Relaxed structures from a DFT study of interstitial N at the 90° Shockley partial in Si (Fd-3m)

They can include metastable forms and reference structures, such as a clean host or a free molecule. Learned potentials proposed many of the starting structures, and made any amorphous part.

The defect in the dipole's cell (NSi576, charge -1, net moment 0.1 μB), relaxed in r2SCAN:
577
Lattice="18.8602 -18.9094 0.0129 21.0645 18.9094 -0.0214 0 0 15.3992" pbc="T T T"
Si 19.646 -16.15 0.025
Si 21.834 -15.346 0.022
Si 15.067 -13.004 0.025
Si 21.741 -12.989 0.014
Si 17.288 -12.206 0.021
Si 23.926 -12.157 0.009
Si 10.548 -9.881 0.025
Si 17.256 -9.842 0.015
Si 19.481 -9.054 0.01
Si 19.51 -6.693 0.007
Si 8.263 -5.887 0.014
Si 15.063 -5.903 0.005
Si 21.737 -5.901 0.001
Si 8.191 -3.512 0.001
Si 15.164 -3.537 0.002
Si 21.841 -3.542 0.002
Si 3.685 -2.758 0.024
Si 17.433 -2.758 0
Si 17.74 -0.41 0.008
Si 1.094 0.397 0.037
Si 20.268 2.746 0.003
Si 34.012 2.701 0.033
Si 7.347 2.793 0.001
Si 13.751 2.894 0.012
Si 22.515 3.544 0.006
Si 36.223 3.543 0.018
Si 15.96 3.607 0.002
Si 29.367 5.804 0.034
Si 16.019 5.944 0.002
Si 22.624 5.902 0.004
Si 31.607 6.624 0.014
Si 18.232 6.709 -0.001
Si 24.867 6.676 0.012
Si 24.898 9.043 0.007
Si 18.251 9.055 0
Si 20.459 9.849 -0.002
Si 27.133 9.824 0.02
Si 13.844 9.851 0.012
Si 13.811 12.19 0.04
Si 20.425 12.204 -0.005
Si 27.108 12.2 0.006
Si 22.634 12.994 -0.003
Si 22.542 15.352 -0.004
Si 18.107 16.131 -0.012
Si 3.358 -0.398 0.086
Si 7.638 0.429 0.073
Si 29.326 3.399 0.071
Si 13.353 0.611 0.259
Si 11.142 0.617 1.254
Si 31.293 -0.716 1.446
Si 11.721 -3.43 1.806
Si 33.559 -0.546 1.835
Si 10.585 2.87 1.756
Si 18.424 -12.988 1.943
Si 25.032 -12.95 1.919
Si 13.897 -12.257 1.95
Si 20.631 -12.196 1.937
Si 13.891 -9.866 1.936
Si 20.595 -9.84 1.931
Si 27.195 -9.798 1.895
Si 16.128 -9.065 1.942
Si 29.413 -9.057 1.91
Si 9.431 -9.049 1.949
Si 22.803 -9.038 1.928
Si 16.161 -6.69 1.94
Si 22.829 -6.687 1.924
Si 29.417 -6.727 1.907
Si 9.437 -6.644 1.934
Si 18.405 -5.908 1.933
Si 25.046 -5.902 1.912
Si 11.685 -5.83 1.871
Si 31.568 -5.83 1.944
Si 18.51 -3.546 1.935
Si 25.138 -3.55 1.913
Si 33.785 -2.878 1.931
Si 20.757 -2.75 1.922
Si 27.363 -2.785 1.928
Si 14.055 -2.705 1.906
Si 21.044 -0.401 1.907
Si 27.626 -0.432 1.897
Si 23.313 0.391 1.857
Si 37.719 0.403 1.925
Si 23.622 2.738 1.92
Si 4.084 2.764 1.937
Si 16.975 2.755 1.931
Si 19.201 3.545 1.929
Si 25.913 3.487 1.925
Si 6.235 3.615 1.905
Si 12.719 3.732 1.916
Si 32.724 5.795 1.942
Si 19.304 5.9 1.925
Si 25.992 5.863 1.928
Si 12.739 6.041 1.922
Si 14.952 6.75 1.925
Si 21.527 6.697 1.927
Si 8.35 6.784 1.855
Si 28.27 9.019 1.943
Si 14.949 9.081 1.929
Si 21.56 9.056 1.925
Si 17.155 9.848 1.922
Si 23.785 9.845 1.928
Si 17.118 12.19 1.92
Si 23.76 12.21 1.925
Si 19.31 12.989 1.92
Si 25.984 13.007 1.93
Si 19.215 15.34 1.916
Si 21.402 16.143 1.919
Si 21.09 18.503 1.931
Si 16.328 -16.146 1.954
Si 18.529 -15.345 1.952
Si 4.84 -3.536 1.952
Si 31.509 -3.386 1.968
Si 7.063 -2.707 1.959
Si 14.535 -0.377 2.004
Si 4.489 0.416 2.005
Si 16.749 0.401 1.955
Si 32.738 3.378 1.96
Si 28.253 6.619 1.97
Si 6.801 -0.339 2.109
Si 30.378 2.688 2.079
Si 29.726 0.45 2.575
Si 11.241 -0.343 3.461
Si 9.475 3.69 3.691
Si 23.891 -9.845 3.849
Si 26.09 -9.058 3.828
Si 26.093 -6.73 3.837
Si 12.791 -6.635 3.827
Si 28.309 -6.02 3.834
Si 21.737 -5.902 3.847
Si 28.322 -3.712 3.849
Si 21.838 -3.548 3.842
Si 24.064 -2.756 3.835
Si 10.663 -2.651 3.753
Si 24.28 -0.402 3.821
Si 36.653 -0.408 3.845
Si 26.499 0.369 3.782
Si 34.394 0.386 3.81
Si 13.694 2.782 3.821
Si 22.524 3.541 3.844
Si 15.91 3.556 3.85
Si 15.997 5.91 3.846
Si 22.634 5.903 3.847
Si 9.455 6.017 3.756
Si 18.215 6.687 3.847
Si 24.879 6.684 3.847
Si 11.648 6.786 3.839
Si 18.241 9.037 3.843
Si 11.639 9.11 3.838
Si 24.915 9.058 3.848
Si 20.45 9.837 3.848
Si 13.843 9.875 3.838
Si 13.809 12.216 3.833
Si 20.417 12.193 3.845
Si 27.151 12.249 3.85
Si 22.625 12.984 3.848
Si 22.525 15.341 3.844
Si 18.115 16.142 3.845
Si 19.653 -16.145 3.876
Si 21.839 -15.34 3.873
Si 15.074 -13.001 3.87
Si 21.737 -12.989 3.863
Si 17.295 -12.208 3.867
Si 23.93 -12.188 3.854
Si 10.549 -9.871 3.872
Si 17.262 -9.845 3.861
Si 19.486 -9.057 3.856
Si 12.775 -9.033 3.853
Si 19.514 -6.699 3.852
Si 15.049 -5.873 3.863
Si 8.326 -5.808 3.868
Si 34.825 -3.625 3.88
Si 15.124 -3.497 3.867
Si 8.316 -3.392 3.856
Si 3.662 -2.767 3.868
Si 17.413 -2.744 3.861
Si 3.343 -0.405 3.874
Si 17.723 -0.397 3.915
Si 1.111 0.405 3.855
Si 13.438 0.424 3.896
Si 19.989 0.396 3.864
Si 20.278 2.746 3.851
Si 26.986 2.699 3.889
Si 34.007 2.73 3.866
Si 7.302 2.896 3.856
Si 36.228 3.547 3.853
Si 29.353 5.844 3.943
Si 31.609 6.637 3.871
Si 27.153 9.857 3.859
Si 16.018 12.951 3.855
Si 30.435 -2.795 4.012
Si 29.315 3.456 4.021
Si 7.712 0.605 4.124
Si 29.827 -0.585 4.695
Si 9.916 0.609 5.123
Si 27.612 -0.608 5.578
Si 10.453 2.855 5.622
Si 27.194 -9.822 5.749
Si 11.712 -3.437 5.739
Si 12.667 3.587 5.747
Si 12.708 5.935 5.748
Si 8.36 6.754 5.707
Si 16.312 -16.151 5.805
Si 18.518 -15.353 5.802
Si 18.417 -12.995 5.796
Si 25.026 -12.941 5.792
Si 13.943 -12.204 5.795
Si 20.625 -12.206 5.79
Si 20.584 -9.851 5.785
Si 13.913 -9.831 5.778
Si 22.791 -9.058 5.774
Si 29.4 -9.057 5.777
Si 9.429 -9.048 5.799
Si 16.147 -9.049 5.784
Si 16.174 -6.683 5.778
Si 22.806 -6.713 5.774
Si 29.395 -6.734 5.779
Si 9.436 -6.649 5.791
Si 31.598 -5.985 5.804
Si 18.415 -5.906 5.777
Si 25.016 -5.944 5.763
Si 11.68 -5.835 5.766
Si 31.571 -3.663 5.848
Si 4.826 -3.554 5.784
Si 25.062 -3.61 5.769
Si 18.521 -3.549 5.774
Si 27.268 -2.9 5.758
Si 20.767 -2.751 5.77
Si 33.707 -2.798 5.777
Si 7.034 -2.71 5.773
Si 14.016 -2.698 5.816
Si 21.051 -0.403 5.784
Si 33.425 -0.434 5.751
Si 4.326 0.408 5.827
Si 16.591 0.407 5.839
Si 23.28 0.409 5.764
Si 37.753 0.405 5.754
Si 16.963 2.749 5.777
Si 4.085 2.773 5.786
Si 23.598 2.755 5.78
Si 19.196 3.538 5.772
Si 25.868 3.534 5.786
Si 32.864 3.522 5.816
Si 6.241 3.633 5.8
Si 19.303 5.896 5.771
Si 25.973 5.898 5.785
Si 32.786 5.891 5.794
Si 14.916 6.714 5.762
Si 21.529 6.688 5.772
Si 28.222 6.682 5.829
Si 21.561 9.048 5.771
Si 14.929 9.061 5.76
Si 28.257 9.059 5.799
Si 17.147 9.813 5.768
Si 23.786 9.833 5.774
Si 17.122 12.152 5.764
Si 23.756 12.197 5.77
Si 19.308 12.983 5.768
Si 25.978 12.99 5.775
Si 19.224 15.339 5.768
Si 21.412 16.143 5.773
Si 21.141 18.51 5.77
Si 6.535 -0.374 5.884
Si 14.271 -0.337 5.942
Si 30.639 2.7 5.921
Si 31.249 0.399 6.224
Si 9.821 -0.372 7.309
Si 10.413 -2.682 7.597
Si 24.4 -0.407 7.643
Si 26.698 0.347 7.557
Si 34.518 0.362 7.642
Si 9.471 3.677 7.583
Si 9.445 6 7.633
Si 19.649 -16.15 7.729
Si 21.836 -15.347 7.724
Si 15.07 -12.999 7.726
Si 21.741 -12.989 7.715
Si 17.291 -12.205 7.723
Si 23.925 -12.159 7.709
Si 10.547 -9.867 7.727
Si 17.257 -9.84 7.715
Si 23.896 -9.817 7.702
Si 12.781 -9.056 7.705
Si 19.481 -9.054 7.71
Si 26.104 -9.035 7.675
Si 12.811 -6.671 7.679
Si 19.507 -6.694 7.707
Si 26.12 -6.695 7.687
Si 8.263 -5.886 7.716
Si 15.064 -5.899 7.705
Si 21.732 -5.903 7.7
Si 28.334 -5.93 7.702
Si 28.375 -3.584 7.709
Si 34.813 -3.638 7.677
Si 8.191 -3.511 7.702
Si 15.163 -3.534 7.702
Si 21.829 -3.545 7.702
Si 3.689 -2.76 7.725
Si 17.431 -2.756 7.699
Si 24.059 -2.752 7.69
Si 17.737 -0.408 7.708
Si 36.733 -0.415 7.682
Si 19.97 0.4 7.69
Si 20.265 2.747 7.703
Si 27.011 2.701 7.676
Si 34.019 2.701 7.737
Si 7.346 2.791 7.7
Si 13.751 2.894 7.709
Si 22.511 3.547 7.706
Si 36.228 3.545 7.721
Si 15.96 3.608 7.696
Si 29.356 5.837 7.735
Si 16.017 5.947 7.69
Si 22.622 5.904 7.704
Si 31.605 6.643 7.716
Si 11.65 6.741 7.671
Si 18.232 6.706 7.697
Si 24.865 6.681 7.712
Si 24.897 9.046 7.708
Si 11.644 9.063 7.672
Si 18.252 9.05 7.695
Si 13.851 9.825 7.698
Si 20.46 9.845 7.695
Si 27.131 9.828 7.729
Si 13.827 12.156 7.714
Si 20.426 12.2 7.693
Si 27.107 12.203 7.71
Si 16.023 12.937 7.678
Si 22.636 12.991 7.697
Si 22.546 15.349 7.696
Si 18.11 16.13 7.688
Si 30.593 -2.847 7.806
Si 3.368 -0.399 7.793
Si 1.109 0.398 7.752
Si 7.637 0.428 7.773
Si 29.321 3.445 7.767
Si 13.355 0.61 7.958
Si 31.153 -0.617 8.366
Si 11.143 0.616 8.953
Si 33.342 -0.618 9.4
Si 11.721 -3.43 9.507
Si 10.585 2.868 9.455
Si 18.421 -12.992 9.645
Si 25.026 -12.959 9.62
Si 13.891 -12.262 9.649
Si 20.628 -12.2 9.638
Si 13.888 -9.87 9.636
Si 20.591 -9.844 9.632
Si 27.184 -9.821 9.596
Si 16.125 -9.068 9.642
Si 29.403 -9.101 9.609
Si 22.799 -9.043 9.628
Si 29.394 -6.783 9.608
Si 16.158 -6.692 9.641
Si 22.821 -6.693 9.623
Si 9.436 -6.644 9.637
Si 18.401 -5.91 9.634
Si 25.035 -5.91 9.611
Si 11.685 -5.83 9.574
Si 25.117 -3.558 9.611
Si 18.502 -3.547 9.635
Si 33.75 -2.911 9.621
Si 20.746 -2.751 9.622
Si 27.334 -2.79 9.632
Si 14.055 -2.704 9.607
Si 21.028 -0.4 9.614
Si 27.569 -0.429 9.565
Si 23.288 0.397 9.569
Si 37.715 0.397 9.632
Si 23.617 2.742 9.621
Si 4.082 2.759 9.638
Si 16.973 2.759 9.629
Si 32.728 3.375 9.65
Si 19.2 3.545 9.631
Si 25.908 3.496 9.624
Si 6.233 3.608 9.605
Si 12.72 3.729 9.615
Si 32.716 5.791 9.636
Si 19.303 5.899 9.625
Si 25.988 5.868 9.629
Si 12.74 6.037 9.619
Si 14.956 6.736 9.62
Si 21.526 6.697 9.628
Si 8.344 6.766 9.555
Si 14.958 9.062 9.621
Si 21.559 9.056 9.626
Si 17.158 9.841 9.619
Si 23.784 9.844 9.63
Si 17.122 12.183 9.614
Si 23.76 12.208 9.627
Si 19.314 12.984 9.618
Si 25.983 13.007 9.634
Si 19.219 15.335 9.612
Si 21.404 16.14 9.618
Si 21.089 18.498 9.636
Si 16.325 -16.153 9.657
Si 18.526 -15.348 9.654
Si 9.43 -9.049 9.655
Si 31.592 -6.032 9.678
Si 31.576 -3.714 9.713
Si 4.841 -3.536 9.655
Si 7.064 -2.708 9.66
Si 14.536 -0.376 9.705
Si 4.494 0.414 9.711
Si 16.75 0.403 9.657
Si 30.371 2.652 9.748
Si 28.252 6.614 9.684
Si 28.269 9.017 9.653
Si 6.805 -0.34 9.811
Si 29.766 0.352 9.939
Si 11.241 -0.343 11.161
Si 34.258 0.323 11.413
Si 9.475 3.683 11.391
Si 23.883 -9.854 11.549
Si 26.081 -9.075 11.528
Si 26.075 -6.749 11.534
Si 12.788 -6.643 11.528
Si 28.291 -6.057 11.527
Si 21.73 -5.906 11.547
Si 28.304 -3.754 11.531
Si 21.824 -3.551 11.54
Si 24.045 -2.757 11.528
Si 10.663 -2.65 11.454
Si 24.279 -0.406 11.519
Si 36.572 -0.424 11.502
Si 26.496 0.37 11.472
Si 13.694 2.783 11.523
Si 22.525 3.542 11.548
Si 22.633 5.903 11.55
Si 9.453 6.008 11.457
Si 18.214 6.686 11.548
Si 11.646 6.772 11.541
Si 18.241 9.036 11.544
Si 11.639 9.091 11.542
Si 20.449 9.836 11.55
Si 20.416 12.192 11.546
Si 16.025 12.941 11.548
Si 22.624 12.983 11.548
Si 22.525 15.339 11.544
Si 18.116 16.138 11.535
Si 19.65 -16.149 11.577
Si 21.836 -15.344 11.574
Si 15.057 -13.023 11.569
Si 21.733 -12.994 11.563
Si 17.281 -12.221 11.568
Si 23.925 -12.196 11.554
Si 10.544 -9.888 11.574
Si 17.254 -9.856 11.562
Si 19.478 -9.064 11.557
Si 12.769 -9.044 11.554
Si 19.508 -6.705 11.553
Si 15.046 -5.877 11.564
Si 8.325 -5.808 11.57
Si 34.83 -3.63 11.565
Si 15.122 -3.5 11.569
Si 8.316 -3.393 11.558
Si 30.446 -2.911 11.615
Si 3.661 -2.768 11.569
Si 17.41 -2.745 11.563
Si 3.342 -0.407 11.576
Si 17.721 -0.396 11.62
Si 1.109 0.402 11.556
Si 13.438 0.425 11.597
Si 19.988 0.396 11.575
Si 20.277 2.746 11.553
Si 26.98 2.691 11.581
Si 33.977 2.686 11.55
Si 7.302 2.893 11.557
Si 36.203 3.521 11.55
Si 15.91 3.556 11.552
Si 29.358 5.781 11.641
Si 15.997 5.909 11.551
Si 31.599 6.614 11.571
Si 24.879 6.682 11.552
Si 24.914 9.057 11.551
Si 13.861 9.804 11.553
Si 27.153 9.854 11.565
Si 13.846 12.122 11.568
Si 27.151 12.247 11.553
Si 29.324 3.365 11.732
Si 7.714 0.603 11.826
Si 29.874 -0.664 12.066
Si 9.918 0.608 12.825
Si 27.697 -0.622 13.198
Si 10.454 2.854 13.325
Si 27.19 -9.828 13.449
Si 11.711 -3.44 13.439
Si 27.262 -2.9 13.425
Si 33.416 -0.479 13.435
Si 37.702 0.391 13.421
Si 12.667 3.586 13.45
Si 8.358 6.749 13.407
Si 16.3 -16.16 13.499
Si 18.508 -15.36 13.5
Si 18.411 -13.001 13.495
Si 25.025 -12.944 13.493
Si 13.916 -12.242 13.493
Si 20.62 -12.209 13.489
Si 13.899 -9.858 13.477
Si 20.581 -9.854 13.484
Si 9.429 -9.057 13.498
Si 16.135 -9.064 13.484
Si 22.789 -9.06 13.474
Si 29.397 -9.068 13.478
Si 9.435 -6.655 13.491
Si 16.169 -6.695 13.478
Si 22.804 -6.713 13.473
Si 29.387 -6.748 13.475
Si 31.6 -6.034 13.495
Si 18.411 -5.912 13.477
Si 25.014 -5.941 13.459
Si 11.679 -5.838 13.466
Si 31.59 -3.723 13.465
Si 4.824 -3.554 13.484
Si 18.52 -3.553 13.475
Si 25.056 -3.605 13.453
Si 20.767 -2.753 13.473
Si 33.719 -2.829 13.468
Si 7.033 -2.71 13.473
Si 14.015 -2.699 13.517
Si 21.064 -0.406 13.489
Si 4.327 0.407 13.526
Si 16.589 0.408 13.543
Si 23.302 0.402 13.474
Si 16.962 2.75 13.48
Si 4.084 2.772 13.486
Si 23.604 2.75 13.482
Si 32.813 3.433 13.51
Si 19.196 3.539 13.474
Si 25.875 3.522 13.487
Si 6.241 3.63 13.5
Si 32.756 5.825 13.489
Si 12.708 5.933 13.455
Si 19.302 5.897 13.473
Si 25.977 5.887 13.486
Si 28.233 6.65 13.523
Si 14.919 6.703 13.477
Si 21.528 6.689 13.474
Si 14.935 9.044 13.489
Si 21.559 9.048 13.473
Si 28.262 9.037 13.496
Si 17.147 9.813 13.469
Si 23.785 9.833 13.476
Si 17.122 12.153 13.466
Si 23.755 12.197 13.471
Si 19.307 12.985 13.469
Si 25.976 12.991 13.475
Si 19.221 15.341 13.465
Si 21.408 16.144 13.47
Si 21.109 18.507 13.454
Si 6.535 -0.375 13.585
Si 14.269 -0.337 13.644
Si 30.606 2.498 13.661
Si 31.166 0.079 13.807
Si 9.821 -0.373 15.01
N 30.792 -0.969 15.188
Si 26.796 0.324 15.239
Si 10.413 -2.683 15.296
Si 30.54 -2.733 15.279
Si 24.462 -0.412 15.338
Si 34.503 0.374 15.32
Si 9.471 3.68 15.284
Si 9.446 6.004 15.335
Si 23.898 -9.815 15.401
Si 12.779 -9.063 15.402
Si 26.105 -9.029 15.373
Si 12.811 -6.677 15.377
Si 26.122 -6.688 15.382
Si 28.337 -5.921 15.392
Si 28.361 -3.575 15.37
Si 34.814 -3.645 15.382
Si 24.076 -2.75 15.388
Si 36.72 -0.413 15.375
Si 19.975 0.399 15.389
Si 27.019 2.684 15.378
Si 11.65 6.749 15.375
Si 11.644 9.073 15.379
Si 16.018 12.935 15.38
